Relaxed structures: amorphous Zr50Bi35Nb15 oxide

A learned potential made each cell by melting and quenching, and DFT then relaxed it at 0 K.

A cell of the glass, with its volume free (Bi13Nb5O68Zr18), relaxed in r2SCAN+rVV10:
104
Lattice="11.6231 0 0 0 11.6231 0 0 0 11.6231" pbc="T T T"
O 3.88 1.36 0.195
O 2.82 4.016 0.177
O 10.825 9.07 0.199
O 7.527 7.495 0.446
O 8.326 9.927 0.423
Nb 0.701 3.772 0.81
Bi 5.997 9.672 0.84
O 1.1 5.797 1.029
O 5.814 3.084 1.068
O 6.224 0.106 1.434
Zr 11.379 7.235 1.44
Bi 3.619 6.257 1.625
O 3.678 9.498 1.618
Zr 3.671 2.674 1.741
O 10.831 3.902 1.916
O 1.659 2.707 2.13
Bi 9.793 10.319 2.078
O 5.817 6.276 2.171
O 0.8 8.808 2.234
O 9.491 8.177 2.356
Zr 7.613 7.157 2.531
O 4.059 4.477 2.732
O 8.183 5.126 2.695
Zr 6.218 4.306 2.81
Nb 2.426 9.455 2.931
O 6.539 8.843 3.134
O 4.525 1.768 3.243
O 10.931 6.351 3.237
O 8.225 11.407 3.172
O 2.736 7.28 3.276
Zr 6.268 0.731 3.353
O 1.863 11.154 3.412
O 7.101 2.6 3.497
Bi 0.448 1.338 3.727
Zr 10.088 4.549 3.87
O 5.129 10.838 4.094
O 10.042 9.72 4.318
O 0.096 3.425 4.611
O 8.151 7.105 4.633
Zr 10.202 7.698 4.689
O 3.206 9.191 4.791
O 6.281 4.746 4.867
Nb 5.805 9.355 4.964
Zr 8.824 11.184 5.132
O 10.489 0.717 5.159
O 8.892 3.583 5.292
O 5.195 7.551 5.271
O 7.162 0.819 5.381
Bi 2.86 7.178 5.429
O 0.645 7.916 5.505
Zr 6.932 2.831 5.597
O 10.311 5.662 5.588
O 1.298 1.298 5.72
O 7.493 9.672 5.744
Zr 6.79 6.355 6.093
Bi 1.432 3.429 6.404
O 5.124 2.788 6.524
Bi 2.872 10.7 6.453
O 9.844 8.294 6.686
O 4.977 10.198 6.676
Zr 11.263 0.612 7.082
Zr 9.527 4.348 7.094
O 9.414 11.118 7.172
O 8.158 5.74 7.406
O 2.665 8.68 7.387
O 10.079 2.249 7.476
O 6.758 7.984 7.498
O 7.5 3.095 7.576
O 5.406 5.565 7.631
Bi 0.19 8.204 7.582
O 11.563 4.314 7.698
O 0.503 10.451 7.779
Zr 8.427 9.174 7.854
O 1.072 1.949 8.145
Zr 5.512 3.577 8.267
O 2.101 6.42 8.503
O 7.27 10.7 8.566
O 3.451 11.415 8.554
Bi 8.442 1.146 8.659
Zr 5.302 10.537 8.749
O 3.42 3.665 8.879
Bi 6.275 6.762 9.32
Nb 2.946 7.962 9.264
O 10.555 0.772 9.378
O 5.252 1.769 9.443
Zr 11.255 2.881 9.39
O 9.48 3.852 9.443
O 4.732 8.718 9.355
O 10.004 9.378 9.432
O 8.262 7.797 9.494
Bi 3.038 1.558 9.75
O 6.575 4.533 9.921
Zr 2.485 5.013 10.01
O 1.609 8.848 10.086
Bi 11.609 10.524 10.178
O 0.612 4.482 10.386
O 3.615 6.633 10.548
O 5.613 11.018 10.703
O 7.821 1.97 10.861
Bi 8.21 4.06 11.143
Nb 9.091 8.265 11.159
Zr 5.938 1.355 11.432
O 0.147 2.299 11.355
O 10.024 6.671 11.612

A cell of the glass, with its volume free (Bi12Nb6O67Zr17), relaxed in r2SCAN+rVV10:
102
Lattice="11.4921 0 0 0 11.4921 0 0 0 11.4921" pbc="T T T"
O 9.161 10.105 0.145
Zr 5.477 0.324 0.466
O 1.411 1.994 0.539
Bi 7.657 8.626 0.518
O 9.097 4.33 0.6
Nb 2.337 0.489 0.923
O 3.765 4.211 0.944
Zr 5.318 5.683 0.925
O 6.263 2.227 1.155
O 4.335 7.375 1.301
Nb 8.121 2.499 1.365
O 0.11 8.963 1.443
O 3.954 1.195 1.749
O 10.394 2.595 1.663
O 3.323 9.917 1.85
O 6.951 6.498 1.95
O 10.244 6.463 2.014
O 6.289 10.837 2.058
O 8.677 8.833 2.382
O 1.486 0.087 2.613
O 8.427 1.125 2.597
Zr 4.438 2.941 2.719
Zr 10.022 4.528 2.668
O 7.947 3.882 2.778
O 5.395 4.757 2.848
Nb 10.333 8.149 2.769
Bi 2.232 5.982 2.917
Bi 5.121 8.79 3.017
Zr 1.632 9.481 3.02
O 0.522 4.679 3.108
Bi 10.75 0.987 3.411
O 0.855 7.585 3.531
Nb 7.088 5.568 3.702
O 11.102 9.98 3.714
O 2.826 3.256 3.826
O 3.266 7.981 3.757
Bi 6.769 0.159 3.98
O 5.501 1.847 4.024
O 10.474 3.027 4.286
O 8.972 5.558 4.319
O 6.57 7.334 4.473
O 4.98 10.438 4.545
O 9.798 8.028 4.607
Bi 3.199 0.269 4.847
Zr 0.944 3.557 4.839
O 2.244 5.727 5.041
O 2.056 9.876 4.991
O 0.915 1.41 5.101
O 6.306 4.99 5.35
O 9.81 0.318 5.454
Zr 2.294 7.69 5.64
Zr 10.566 9.837 5.681
Zr 9.99 6.604 6.035
O 11.272 5.023 6.077
O 0.24 8.069 6.156
Zr 6.226 6.829 6.43
O 4.201 7.495 6.459
Bi 9.049 1.968 6.606
Bi 4.168 3.998 6.602
O 1.834 3.243 6.704
O 9.16 9.059 6.826
O 2.857 0.412 6.949
O 8.187 6.523 7.053
Zr 0.9 0.957 7.229
O 0.258 10.475 7.306
O 10.882 2.439 7.546
O 4.816 2.334 7.589
O 1.984 7.272 7.744
O 5.328 5.54 7.792
Bi 0.66 4.431 8.041
O 6.419 8.229 8.066
O 8.741 0.668 8.182
O 10.439 6.929 8.15
O 5.058 11.068 8.241
Zr 0.291 8.462 8.288
O 2.891 4.829 8.484
Zr 3.82 6.761 8.474
Zr 8.59 8.137 8.507
Zr 3.731 1.159 8.796
O 1.708 1.498 8.95
O 4.097 8.637 9.247
O 10.187 9.352 9.319
Nb 5.729 9.755 9.252
O 7.658 9.671 9.58
Zr 8.667 0.032 10.035
O 3.947 2.796 10.064
O 1.005 8.472 10.133
Bi 8.357 5.037 10.257
O 6.61 0.279 10.351
O 8.5 7.15 10.446
O 3.894 6.107 10.527
O 10.739 0.336 10.588
O 1.251 4.301 10.592
Nb 3.077 4.305 10.564
O 3.753 0.264 10.834
O 6.441 5.028 10.934
Bi 11.045 2.456 11.048
O 8.619 1.861 11.113
Zr 11.185 9.833 11.084
O 5.34 9.649 11.209
Bi 3.229 8.72 11.36
O 1.554 10.623 11.41

A cell of the glass, with its volume free (Bi11Nb5O63Zr17), relaxed in r2SCAN+rVV10:
96
Lattice="10.7987 0 0 0 10.7987 0 0 0 10.7987" pbc="T T T"
O 8.81 0.143 0.115
Zr 1.972 1.569 0.053
O 4.34 6.295 0.121
O 0.831 10.514 0.093
O 1.082 3.607 0.283
Zr 7.711 9.052 0.414
Nb 1.434 8.47 0.747
O 6.368 10.748 0.675
O 9.609 5.53 0.887
O 1.722 6.662 0.924
O 3.51 0.418 1.09
O 6.535 2.459 1.237
O 10.075 8.558 1.425
O 7.527 7.325 1.634
Bi 10.143 0.024 1.981
O 3.067 4.392 1.99
O 1.385 1.573 2.067
Bi 8.053 3.682 2.111
Bi 5.224 7.25 2.085
Zr 9.54 6.843 2.42
O 5.679 5.24 2.626
O 1.65 8.954 2.612
O 8.039 9.785 2.639
Bi 1.06 3.728 2.786
Bi 6.399 0.705 2.894
O 9.036 1.979 2.956
Bi 3.016 0.208 3.209
O 4.477 1.779 3.329
O 0.456 5.992 3.359
O 4.943 9.764 3.404
Zr 4.379 3.768 3.474
O 8.465 5.529 3.813
O 6.62 3.49 4.003
O 3.589 7.243 3.974
O 6.364 7.244 4.243
Zr 1.65 7.442 4.174
O 9.898 8.002 4.275
O 10.127 10.702 4.311
O 2.531 3.328 4.471
Nb 6.736 5.354 4.636
Zr 8.414 9.313 4.644
O 0.057 3.183 4.821
Zr 9.252 1.791 5.02
O 7.614 0.54 5.109
O 4.728 4.903 5.171
Zr 4.893 8.453 5.19
O 1.987 8.919 5.524
Bi 10.246 5.155 5.904
O 1.67 6.021 5.908
O 6.799 8.995 5.985
Zr 0.372 10.128 5.983
O 8.626 3.327 6.137
O 4.466 10.171 6.234
Zr 1.497 2.563 6.274
O 2.117 0.63 6.376
O 10.52 1.219 6.55
O 7.19 5.357 6.456
O 9.322 9.488 6.551
Zr 3.474 5.481 6.651
O 4.607 7.166 6.734
O 5.881 2.858 7.015
Bi 6.493 0.128 7.148
O 3.139 3.383 7.209
O 10.272 6.989 7.357
O 0.305 3.839 7.461
Nb 7.483 3.611 7.649
Zr 2.976 9.909 7.633
Bi 8.046 7.889 7.76
O 0.94 9.45 7.895
O 2.741 7.616 8.261
O 8.157 1.929 8.369
Nb 0.884 7.245 8.513
O 4.695 9.2 8.621
Zr 4.586 2.982 8.683
O 8.78 4.831 8.734
O 3.918 5.278 8.718
O 6.277 6.649 8.787
O 7.566 9.776 8.807
Bi 10.218 10.788 9.103
O 3.023 0.44 9.182
Nb 4.645 7.276 9.231
O 5.515 1.169 9.309
O 0.481 1.872 9.342
O 1.127 5.533 9.339
O 6.385 3.687 9.391
Zr 10.48 3.773 9.575
O 8.474 7.621 9.926
O 0.254 8.126 9.959
O 3.428 3.043 10.333
Zr 7.32 1.656 10.357
Zr 4.625 10.308 10.429
Bi 7.697 5.7 10.484
O 5.741 8.444 10.713
O 8.935 2.969 10.766
Zr 2.71 4.992 10.764
O 3.095 8.795 10.762

A cell of the glass, with its volume free (Bi13Nb5O66Zr17), relaxed in r2SCAN+rVV10:
101
Lattice="11.3504 0 0 0 11.3504 0 0 0 11.3504" pbc="T T T"
Nb 7.097 8.906 0.015
Bi 0.78 9.073 0.008
O 6.906 4.983 0.109
O 7.15 2.269 0.279
O 7.678 10.496 0.785
O 0.542 2.947 1.014
O 5.42 8.967 1.041
Bi 10.797 0.954 1.072
Bi 2.771 2.609 1.151
O 2.92 4.997 1.28
Bi 5.483 6.243 1.302
Zr 9.617 6.943 1.436
Zr 3.882 10.41 1.378
O 7.501 7.377 1.458
Zr 7.696 3.556 1.628
O 2.246 0.477 1.691
O 9.272 4.907 1.777
O 5.52 0.271 1.91
O 0.371 5.805 1.874
O 10.762 8.562 1.893
O 9.512 2.345 2.251
O 6.123 4.488 2.568
Zr 10.941 3.944 2.728
Zr 2.254 5.946 2.917
O 3.634 7.505 2.897
O 1.875 9.414 2.879
O 7.147 2.347 3.391
O 0.954 2.184 3.476
Bi 7.336 9.075 3.476
O 9.749 7.16 3.593
O 3.78 10.639 3.561
Zr 1.678 0.148 3.681
O 11.181 10.86 3.651
O 3.989 2.209 3.833
Zr 11.337 8.823 3.804
Bi 5.491 0.676 4.062
O 1.035 4.669 4.072
O 3.524 4.858 4.144
Nb 3.372 8.753 4.285
O 9.652 3.956 4.388
O 1.505 7.446 4.425
O 5.408 8.926 4.44
Bi 8.865 1.881 4.535
Bi 5.587 4.105 4.575
Zr 2.332 3.138 4.704
O 8.038 10.742 4.657
O 6.38 6.048 4.923
Bi 8.974 6.063 5.203
O 7.819 8.119 5.365
O 2.142 1.176 5.518
O 2.062 9.957 5.466
O 10.441 9.128 5.649
O 3.768 7.73 5.897
O 7.41 2.694 6.085
Zr 5.807 7.518 6.17
Bi 1.648 6.215 6.325
O 4.589 11.231 6.315
O 10.829 5.999 6.379
Zr 8.432 9.869 6.514
O 2.341 3.734 6.592
Nb 2.762 11.275 6.827
O 7.327 0.223 7.152
O 6.575 9.116 7.301
Zr 0.022 9.198 7.476
O 1.471 7.865 7.629
O 9.862 10.819 7.703
Bi 10.241 4.308 7.786
O 5.637 6.426 7.846
O 9.332 8.232 7.784
Nb 7.303 2.156 7.905
O 1.146 10.871 7.991
O 2.942 1.453 8.08
Zr 5.688 10.717 8.115
O 9.04 2.124 8.398
O 0.298 2.441 8.416
O 3.682 10.379 8.504
Zr 2.16 3.391 8.56
O 6.668 3.799 8.568
O 0.632 4.997 8.686
Zr 10.672 0.798 9.011
O 8.863 5.679 8.957
O 6.095 1.148 9.159
O 3.111 5.092 9.196
Bi 3.519 7.185 9.241
Zr 6.695 5.618 9.461
Nb 9.399 7.527 9.545
O 11.019 8.769 9.493
O 7.458 7.62 9.777
Zr 2.678 0.281 9.89
O 6.3 10.046 10.015
O 2.505 2.38 10.399
O 0.731 0.144 10.488
O 5.14 6.616 10.515
O 9.634 1.072 10.697
O 10.506 6.506 10.919
O 1.975 7.253 10.891
Bi 1.054 5.328 11.036
O 2.827 9.821 11.06
O 4.29 0.496 11.183
O 9.102 8.52 11.248
Zr 6.367 0.561 11.279

A cell of the glass, with its volume free (Bi11Nb5O63Zr17), relaxed in r2SCAN+rVV10:
96
Lattice="11.1472 0 0 0 11.1472 0 0 0 11.1472" pbc="T T T"
Bi 2.893 4.227 0.294
O 7.651 10.391 0.389
Zr 8.392 1.201 0.461
O 6.719 2.309 0.477
O 1.628 6.359 0.574
O 4.913 4.914 0.658
Zr 2.578 0.746 0.829
Bi 10.635 3.655 0.772
Nb 10.87 7.126 0.809
O 3.87 7.654 0.869
O 9.759 8.659 0.887
O 4.334 10.822 0.981
O 3.96 2.484 1.068
Zr 5.905 6.659 1.24
O 1.194 10.535 1.158
O 1.451 2.471 1.354
O 8.976 2.841 1.772
Zr 5.647 3.181 1.919
O 10.076 5.882 1.938
O 6.953 4.886 1.951
Zr 8.416 9.522 2.227
O 0.868 7.903 2.349
O 8.898 0.358 2.357
O 2.612 4.765 2.376
O 5.977 9.346 2.377
Zr 2.647 6.944 2.477
O 7.581 7.334 2.613
O 2.919 0.399 3.006
O 5.696 1.187 3.036
O 4.883 6.785 3.026
Nb 4.711 10.787 2.989
O 10.969 3.475 3.101
Zr 1.018 9.904 3.053
Bi 8.371 5.383 3.396
O 2.953 8.888 3.386
O 10.165 9.314 3.406
Bi 1.836 2.971 3.492
Zr 9.694 1.869 3.552
O 4.995 3.738 3.847
O 0.258 0.544 3.851
Zr 6.21 8.203 4.156
O 7.812 9.499 4.189
O 7.986 2.586 4.351
O 2.726 6.388 4.47
Zr 4.595 5.484 4.673
O 5.095 10.019 4.745
O 6.656 6.056 4.929
Bi 9.354 8.624 5.343
O 1.127 9.555 5.288
O 10.615 2.122 5.44
Zr 2.88 8.39 5.444
Bi 6.368 2.065 5.56
O 4.778 7.598 5.577
Zr 0.402 0.239 6.023
O 1.321 4.077 6.057
O 7.001 0.098 6.234
O 7.116 8.253 6.181
O 9.686 10.399 6.374
O 2.079 1.174 6.69
O 4.807 5.264 6.717
O 2.151 7.219 6.938
O 3.57 9.698 6.864
Nb 11.052 3.234 6.968
O 9.674 4.435 6.964
Nb 6.184 6.652 7.049
Zr 5.682 9.804 6.99
O 7.58 2.399 7.325
O 10.321 1.332 7.637
Bi 2.34 5.247 7.727
Zr 8.387 0.413 7.786
O 9.341 7.599 8.042
Bi 0.378 8.196 8.03
Zr 2.972 0.028 8.146
O 7.357 5.668 8.107
O 5.487 7.947 8.131
O 0.982 10.501 8.083
O 4.979 0.186 8.26
O 0.372 5.889 8.378
O 7.247 9.937 8.503
O 0.567 3.002 8.746
Zr 9.451 5.591 8.659
Bi 6.964 3.223 9.279
O 9.748 10.6 9.339
Zr 0.131 0.887 9.382
O 3.291 6.439 9.464
O 7.883 1.316 9.585
O 3.349 9.415 9.711
O 2.193 0.944 9.94
O 8.801 4.042 9.87
Bi 8.616 8.795 9.859
O 0.844 8.22 10.182
O 9.913 6.451 10.49
Nb 2.727 7.816 10.468
Bi 5.614 9.93 10.511
O 6.46 7.889 10.939
O 10.355 1.614 11.034

A cell of the glass, with its volume free (Bi13Nb5O68Zr18), relaxed in r2SCAN+rVV10:
104
Lattice="11.819 0 0 0 11.819 0 0 0 11.819" pbc="T T T"
O 0.337 8.801 0.147
O 4.575 8.542 0.155
Bi 10.59 5.242 0.685
Zr 10.068 8.421 0.84
O 6.714 10.302 0.831
Bi 11.808 11.138 0.845
O 2.287 3.791 0.89
O 4.706 5.993 0.91
Zr 6.988 5.965 0.889
O 8.662 1.96 0.973
Bi 4.523 3.847 1.134
O 8.845 6.586 1.108
Bi 6.087 0.437 1.421
O 4.014 11.607 1.379
O 2.618 9.366 1.626
O 11.336 6.911 1.787
O 6.643 4.301 2.012
O 6.429 7.679 2.042
Zr 4.258 7.802 2.103
O 10.739 3.468 2.301
O 2.48 6.82 2.332
O 8.84 9.101 2.302
O 11.387 9.67 2.336
O 10.702 0.5 2.466
Zr 0.966 8.184 2.532
Nb 9.643 2.095 2.591
Nb 7.121 9.436 2.766
O 1.562 0.149 3.091
O 4.926 9.456 3.13
Zr 3.215 10.764 3.172
O 4.369 3.951 3.313
O 6.953 11.262 3.34
O 8.158 2.767 3.752
Zr 6.441 3.943 4.035
O 4.416 6.913 4.032
O 2.001 9.449 4.18
Zr 0.019 0.256 4.358
Bi 3.379 2.196 4.415
Bi 2.56 5.895 4.43
O 0.697 7.345 4.418
O 6.902 5.784 4.45
O 10.312 1.735 4.581
O 7.267 8.881 4.624
O 4.127 11.637 4.759
O 5.459 2.255 5.065
Zr 5.984 7.366 5.162
O 9.947 4.558 5.258
O 1.073 1.486 5.542
O 11.663 10.435 5.545
Nb 9.13 3.04 5.621
O 2.712 3.78 5.606
Bi 5.961 10.966 5.585
Bi 0.498 3.595 5.803
Nb 1.266 8.679 5.852
O 7.364 3.767 6.078
O 2.623 7.262 6.174
O 5.096 9.109 6.265
Bi 9.85 9.371 6.523
O 8.163 1.332 6.575
O 5.438 6.626 6.92
O 11.595 8.235 6.92
Zr 6.238 2.247 7.01
O 10.325 2.747 7.2
O 2.318 9.459 7.293
O 5.608 0.358 7.653
O 4.825 3.455 7.676
Zr 3.944 8.182 7.673
O 0.698 4.212 7.768
O 9.646 11.082 7.842
Zr 9.311 1.267 8.263
O 9.283 8.504 8.518
Bi 5.416 5.178 8.581
O 3.6 6.369 8.723
Bi 1.106 11.408 8.773
O 7.256 2.178 8.896
O 11.401 1.078 9.013
Zr 11.694 3.135 9.182
O 5.107 8.368 9.34
O 7.233 10.196 9.412
O 11.52 10 9.486
Zr 6.371 0.197 9.551
Bi 8.684 6.847 9.743
O 9.697 2.908 9.81
Zr 9.383 10.247 9.823
O 1.77 2.759 9.943
O 8.573 0.376 10.034
Bi 0.659 7.933 10.036
O 2.709 8.729 10.213
O 3.998 4.665 10.584
O 4.989 10.869 10.588
O 0.131 4.545 10.69
Zr 3.94 6.945 10.704
O 1.904 11.407 10.756
Zr 8.045 2.616 10.921
O 6.464 6.931 10.92
O 10.47 6.949 10.931
Zr 6.336 9.071 10.872
Nb 2.091 4.304 10.959
O 8.47 8.607 11.024
O 2.039 6.329 11.117
O 6.294 1.441 11.224
O 7.678 4.515 11.288
Zr 3.305 10.277 11.561
O 9.993 10.414 11.802
